Relaxed structures: Pa-3 CuS2(100) on Fm-3m TiN(100)

1 cell of CuS2(100) on 4 of TiN(100), with [001] along [011]; the film is strained by +3.9% and +3.9% in the plane and −3.4% along its normal. The learned potential PET-MAD placed the film on the substrate, for up to three pairs of terminations. DFT then relaxed up to 6 Å on each side of the interface, with the rest of the substrate held and the rest of the film rigid, and the same atoms of each slab alone.

The interface (8 Cu, 24 N, 16 S and 24 Ti atoms), relaxed in r2SCAN+rVV10:
72
Lattice="5.9858 0 0 0 5.9858 0 0 0 35.84" pbc="T T F"
N 0.001 0 6.63
N 2.994 0 6.63
N 0.001 2.993 6.63
N 2.994 2.993 6.63
Ti 1.496 1.494 6.813
Ti 4.489 1.494 6.813
Ti 1.496 4.487 6.813
Ti 4.489 4.487 6.813
N 1.496 1.495 8.794
N 4.489 1.495 8.794
Ti 2.991 2.991 8.814
Ti 5.984 2.991 8.814
N 1.496 4.488 8.794
N 4.489 4.488 8.794
Ti 2.991 5.984 8.814
Ti 5.984 5.984 8.814
Ti 1.494 1.496 10.894
Ti 4.487 1.496 10.894
N -0.001 2.992 10.924
N 2.992 2.992 10.924
Ti 1.494 4.489 10.894
Ti 4.487 4.489 10.894
N -0.001 5.984 10.924
N 2.992 5.984 10.924
N 1.494 1.495 13.003
N 4.487 1.495 13.003
Ti 5.985 2.992 13.045
N 1.495 4.489 13.001
N 4.488 4.488 13
Ti 2.992 5.984 13.044
Ti 2.99 2.992 13.055
Ti 5.983 5.985 13.054
Ti 1.495 1.494 15.126
Ti 4.488 1.499 15.126
Ti 1.491 4.487 15.125
Ti 4.484 4.489 15.124
N 2.989 0.002 15.155
N 5.983 0.003 15.166
N 2.99 2.989 15.166
N 5.982 2.989 15.155
Ti 5.983 0.012 17.172
Ti 0.001 3.006 17.248
Ti 2.991 2.979 17.171
N 1.492 4.496 17.188
N 4.485 4.482 17.188
Ti 2.994 5.971 17.247
N 1.496 1.49 17.253
N 4.489 1.502 17.253
S 0.273 3.603 19.668
S 3.266 5.377 19.668
Cu 2.591 3.05 20.368
Cu 5.584 5.93 20.368
S 1.952 0.632 20.694
S 4.944 2.363 20.695
S 1.913 3.622 22.505
S 4.904 5.36 22.505
Cu 2.513 0.021 22.999
Cu 5.505 2.974 22.996
S 0.101 0.587 23.633
S 3.091 2.407 23.634
S 0.091 3.587 25.224
S 3.087 5.394 25.23
Cu 2.494 3.018 25.852
Cu 5.487 5.964 25.851
S 1.878 0.61 26.337
S 4.868 2.379 26.327
S 2.015 3.572 28.189
S 5.011 5.408 28.188
Cu 2.614 0.172 28.446
Cu 5.601 2.806 28.442
S 0.287 0.651 29.226
S 3.282 2.341 29.221

The strained slab of Pa-3 CuS2(100) alone (8 Cu and 16 S atoms), relaxed in r2SCAN+rVV10:
24
Lattice="5.9858 0 0 0 5.9858 0 0 0 23.04" pbc="T T F"
S 0.304 3.664 6.741
S 3.297 5.319 6.742
Cu 2.596 3.148 7.457
Cu 5.592 5.836 7.458
S 2.036 0.586 7.771
S 5.029 2.412 7.772
S 1.902 3.606 9.606
S 4.894 5.379 9.606
Cu 2.519 0.019 10.097
Cu 5.513 2.98 10.095
S 0.105 0.592 10.726
S 3.095 2.405 10.726
S 0.101 3.589 12.319
S 3.097 5.396 12.326
Cu 2.504 3.02 12.947
Cu 5.497 5.966 12.947
S 1.888 0.612 13.432
S 4.878 2.381 13.422
S 2.025 3.574 15.285
S 5.021 5.41 15.283
Cu 2.624 0.174 15.542
Cu 5.611 2.808 15.538
S 0.297 0.653 16.321
S 3.292 2.343 16.317
